Relaxed point defects in Ta3C2N (P63/mmc)

Each is one defect in a periodic cell, named by the atoms that it adds and removes. Nearby atoms may have rearranged, and its site needn't be the most stable one. Unless it was free, the lattice is the bulk crystal's, which may come from another functional.

Cu in place of one Ta atom (C36CuN18Ta53), relaxed in r2SCAN:
108
Lattice="-9.177 0 0 4.5885 -7.9475 0 0 0 16.2793" pbc="T T T"
Ta -4.58 -7.942 0.024
Ta -1.534 -7.943 0.024
Ta -3.057 -5.305 0.024
Ta -4.582 -2.645 0.009
Ta -1.532 -2.645 0.01
Ta -3.057 -0.004 0.01
C -4.626 -6.157 1.303
C -1.487 -6.157 1.303
C 1.532 -6.182 1.31
C -6.114 -3.53 1.31
C -3.057 -3.544 1.323
C 0.001 -3.53 1.31
C -7.645 -0.928 1.303
C -4.598 -0.875 1.323
C -1.516 -0.875 1.323
Cu -3.057 -7.063 2.281
Ta 0.004 -7.034 2.634
Ta 3.059 -7.034 2.634
Ta -4.613 -4.427 2.634
Ta -1.501 -4.427 2.634
Ta 1.532 -4.414 2.638
Ta -6.14 -1.781 2.634
Ta -3.057 -1.765 2.637
Ta 0.027 -1.781 2.634
N 1.532 -6.178 4.081
N -4.707 -6.11 4.134
N -1.406 -6.11 4.134
N -6.118 -3.532 4.081
N -3.057 -3.547 4.06
N 0.004 -3.532 4.081
N -7.645 -1.022 4.134
N -4.6 -0.874 4.06
N -1.513 -0.874 4.06
Ta -3.057 -7.063 5.396
Ta 0.007 -7.053 5.52
Ta 3.057 -7.053 5.52
Ta -4.597 -4.415 5.52
Ta -1.516 -4.415 5.52
Ta 1.532 -4.414 5.536
Ta -6.122 -1.774 5.52
Ta -3.057 -1.765 5.531
Ta 0.009 -1.774 5.52
C -4.571 -6.189 6.824
C -1.542 -6.189 6.824
C 1.532 -6.183 6.847
C -6.113 -3.53 6.847
C -3.057 -3.53 6.842
C 0 -3.53 6.847
C -7.645 -0.864 6.824
C -4.585 -0.882 6.842
C -1.528 -0.882 6.842
Ta -4.586 -7.946 8.135
Ta -1.527 -7.946 8.135
Ta 1.532 -7.943 8.14
Ta -6.116 -5.297 8.134
Ta -3.057 -5.297 8.135
Ta 0.003 -5.297 8.134
Ta -7.645 -2.649 8.134
Ta -4.589 -2.649 8.14
Ta -1.524 -2.649 8.14
C -3.057 -7.063 9.438
C 0.001 -7.064 9.445
C 3.063 -7.064 9.445
C -4.585 -4.415 9.445
C -1.528 -4.415 9.445
C 1.532 -4.414 9.441
C -6.116 -1.763 9.445
C -3.057 -1.765 9.445
C 0.003 -1.763 9.445
Ta -4.585 -6.18 10.765
Ta -1.528 -6.18 10.765
Ta 1.532 -6.18 10.765
Ta -6.116 -3.531 10.765
Ta -3.057 -3.532 10.768
Ta 0.003 -3.531 10.765
Ta -7.645 -0.881 10.765
Ta -4.587 -0.881 10.768
Ta -1.526 -0.881 10.768
N -3.057 -7.063 12.216
N 0.001 -7.062 12.214
N 3.063 -7.062 12.214
N -4.586 -4.416 12.214
N -1.527 -4.416 12.214
N 1.532 -4.414 12.207
N -6.117 -1.764 12.214
N -3.057 -1.765 12.222
N 0.004 -1.764 12.214
Ta -4.583 -6.182 13.662
Ta -1.53 -6.182 13.662
Ta 1.532 -6.185 13.657
Ta -6.111 -3.528 13.657
Ta -3.057 -3.531 13.668
Ta -0.002 -3.528 13.657
Ta -7.645 -0.878 13.662
Ta -4.587 -0.881 13.668
Ta -1.527 -0.882 13.668
C 1.532 -4.414 14.948
C -3.057 -7.063 14.978
C -0.002 -7.067 14.981
C 3.065 -7.067 14.981
C -4.581 -4.416 14.981
C -1.532 -4.416 14.981
C -6.115 -1.76 14.981
C -3.057 -1.765 14.987
C 0.001 -1.76 14.981
Ta 0.014 -5.29 16.245
Ta 3.049 -5.29 16.245
Ta 1.531 -2.662 16.245

Cu in place of one C atom (C35CuN18Ta54), relaxed in r2SCAN:
108
Lattice="-9.177 0 0 4.5885 -7.9475 0 0 0 16.2793" pbc="T T T"
Ta -1.54 -7.942 0.013
Ta 1.54 -7.942 0.013
Ta 0 -5.313 0.031
Ta -4.589 -2.661 0.013
Ta -7.635 -2.642 0.031
Ta -1.542 -2.642 0.031
C -1.522 -6.182 1.304
C 1.522 -6.182 1.304
C -6.121 -3.525 1.304
C -3.056 -3.525 1.304
C 0 -3.532 1.328
C -7.643 -0.889 1.304
C -4.589 -0.883 1.294
C -1.534 -0.889 1.304
Cu -4.589 -6.181 1.386
Ta 0 -7.077 2.639
Ta -1.533 -4.417 2.62
Ta 1.533 -4.417 2.62
Ta -6.107 -1.76 2.639
Ta -3.07 -1.76 2.639
Ta 0 -1.762 2.62
Ta -2.91 -7.151 2.679
Ta 2.91 -7.151 2.679
Ta -4.589 -4.243 2.679
N -4.589 -6.181 4.057
N -1.508 -6.185 4.099
N 1.508 -6.185 4.099
N -6.126 -3.512 4.099
N -3.051 -3.512 4.099
N 0 -3.532 4.073
N -7.634 -0.9 4.099
N -4.589 -0.883 4.097
N -1.543 -0.9 4.099
Ta -3.066 -7.061 5.535
Ta 0 -7.063 5.537
Ta 3.066 -7.061 5.535
Ta -4.589 -4.423 5.535
Ta -1.527 -4.414 5.524
Ta 1.527 -4.414 5.524
Ta -6.119 -1.767 5.537
Ta -3.058 -1.767 5.537
Ta 0 -1.769 5.524
C -4.589 -6.181 6.846
C -1.53 -6.181 6.847
C 1.53 -6.181 6.847
C -6.118 -3.533 6.847
C -3.059 -3.533 6.847
C 0 -3.532 6.844
C -7.648 -0.883 6.847
C -1.529 -0.883 6.847
C -4.589 -0.883 6.852
Ta -3.057 -5.297 8.135
Ta 0 -5.3 8.142
Ta 3.057 -5.297 8.135
Ta -7.646 -2.649 8.142
Ta -4.589 -2.649 8.146
Ta -1.531 -2.649 8.142
Ta -6.118 0 8.146
Ta -3.059 0 8.146
Ta 0 -0.002 8.135
C -3.059 -7.064 9.441
C 0 -7.065 9.442
C 3.059 -7.064 9.441
C -4.589 -4.416 9.441
C -1.529 -4.415 9.442
C 1.529 -4.415 9.442
C -6.118 -1.766 9.442
C -3.059 -1.766 9.442
C 0 -1.767 9.442
Ta -4.589 -6.181 10.758
Ta -1.531 -6.181 10.757
Ta 1.531 -6.181 10.757
Ta -6.118 -3.533 10.757
Ta -3.059 -3.533 10.757
Ta 0 -3.532 10.76
Ta -7.648 -0.882 10.757
Ta -4.589 -0.883 10.758
Ta -1.529 -0.882 10.757
N -3.061 -7.063 12.196
N 0 -7.069 12.207
N 3.061 -7.063 12.196
N -4.589 -4.418 12.196
N -1.535 -4.418 12.198
N 1.535 -4.418 12.198
N -6.114 -1.764 12.207
N -3.063 -1.764 12.207
N 0 -1.76 12.198
Ta -1.523 -6.185 13.636
Ta 1.523 -6.185 13.636
Ta -6.119 -3.525 13.636
Ta -3.058 -3.525 13.636
Ta -7.641 -0.887 13.636
Ta -4.589 -0.883 13.649
Ta -1.536 -0.887 13.636
Ta -4.589 -6.181 13.651
Ta 0 -3.532 13.656
C -3.044 -7.073 14.945
C 3.044 -7.073 14.945
C -4.589 -4.397 14.945
C -1.507 -4.402 14.942
C 1.507 -4.402 14.942
C 0 -1.792 14.942
C 0 -7.071 14.974
C -6.112 -1.763 14.974
C -3.065 -1.763 14.974
Ta -2.982 -5.254 16.146
Ta 2.982 -5.254 16.146
Ta 0 -0.088 16.146

Cu in place of one N atom (C36CuN17Ta54), relaxed in r2SCAN:
108
Lattice="-9.177 0 0 4.5885 -7.9475 0 0 0 16.2793" pbc="T T T"
Ta -4.589 -7.928 0.009
Ta -6.101 -5.308 0.009
Ta -3.076 -5.308 0.009
C -4.589 -6.181 1.335
C -1.507 -6.173 1.279
C 1.507 -6.173 1.279
C -6.136 -3.517 1.279
C -3.041 -3.517 1.279
C 0 -3.532 1.31
C -7.644 -0.906 1.279
C -4.589 -0.883 1.279
C -1.533 -0.906 1.279
Ta -2.968 -7.117 2.551
Ta 0 -7.065 2.62
Ta 2.968 -7.117 2.551
Ta -1.531 -4.416 2.622
Ta 1.531 -4.416 2.622
Ta -4.589 -4.31 2.551
Ta -6.118 -1.766 2.62
Ta -3.059 -1.766 2.62
Ta 0 -1.764 2.622
Cu -4.589 -6.181 4.07
N -1.488 -6.208 4.07
N 1.488 -6.208 4.07
N -6.116 -3.483 4.07
N -3.061 -3.483 4.07
N 0 -3.532 4.07
N -7.604 -0.906 4.07
N -4.589 -0.883 4.07
N -1.573 -0.906 4.07
Ta 0 -7.065 5.52
Ta -1.531 -4.416 5.517
Ta 1.531 -4.416 5.517
Ta -6.118 -1.766 5.52
Ta -3.059 -1.766 5.52
Ta 0 -1.764 5.517
Ta -2.968 -7.117 5.589
Ta 2.968 -7.117 5.589
Ta -4.589 -4.31 5.589
C -4.589 -6.181 6.805
C 0 -3.532 6.829
C -1.507 -6.173 6.861
C 1.507 -6.173 6.861
C -6.136 -3.517 6.861
C -3.041 -3.517 6.861
C -7.644 -0.906 6.861
C -4.589 -0.883 6.861
C -1.533 -0.906 6.861
Ta -4.589 -7.928 8.131
Ta -6.101 -5.308 8.131
Ta -3.076 -5.308 8.131
Ta 0 -5.3 8.154
Ta -7.646 -2.648 8.154
Ta -4.589 -2.649 8.159
Ta -1.531 -2.648 8.154
Ta -6.118 0 8.159
Ta -3.059 0 8.159
C -1.538 -4.42 9.45
C 1.538 -4.42 9.45
C 0 -1.757 9.45
C -3.064 -7.062 9.455
C 0 -7.066 9.457
C 3.064 -7.062 9.455
C -4.589 -4.421 9.455
C -6.117 -1.765 9.457
C -3.06 -1.765 9.457
Ta -4.589 -6.181 10.765
Ta -1.53 -6.18 10.767
Ta 1.53 -6.18 10.767
Ta -6.119 -3.533 10.767
Ta -3.058 -3.533 10.767
Ta 0 -3.532 10.768
Ta -7.649 -0.883 10.767
Ta -4.589 -0.883 10.77
Ta -1.528 -0.883 10.767
N -3.053 -7.068 12.209
N 0 -7.064 12.209
N 3.053 -7.068 12.209
N -4.589 -4.409 12.209
N -1.524 -4.412 12.209
N 1.524 -4.412 12.209
N -6.119 -1.766 12.209
N -3.058 -1.766 12.209
N 0 -1.772 12.209
Ta -4.589 -0.883 13.649
Ta -4.589 -6.181 13.654
Ta -1.53 -6.18 13.652
Ta 1.53 -6.18 13.652
Ta -6.119 -3.533 13.652
Ta -3.058 -3.533 13.652
Ta 0 -3.532 13.651
Ta -7.649 -0.883 13.652
Ta -1.528 -0.883 13.652
C -3.064 -7.062 14.964
C 0 -7.066 14.962
C 3.064 -7.062 14.964
C -4.589 -4.421 14.964
C -1.538 -4.42 14.969
C 1.538 -4.42 14.969
C -6.117 -1.765 14.962
C -3.06 -1.765 14.962
C 0 -1.757 14.969
Ta 0 -5.3 16.265
Ta -7.646 -2.648 16.265
Ta -4.589 -2.649 16.259
Ta -1.531 -2.648 16.265
Ta -6.118 0 16.259
Ta -3.059 0 16.259
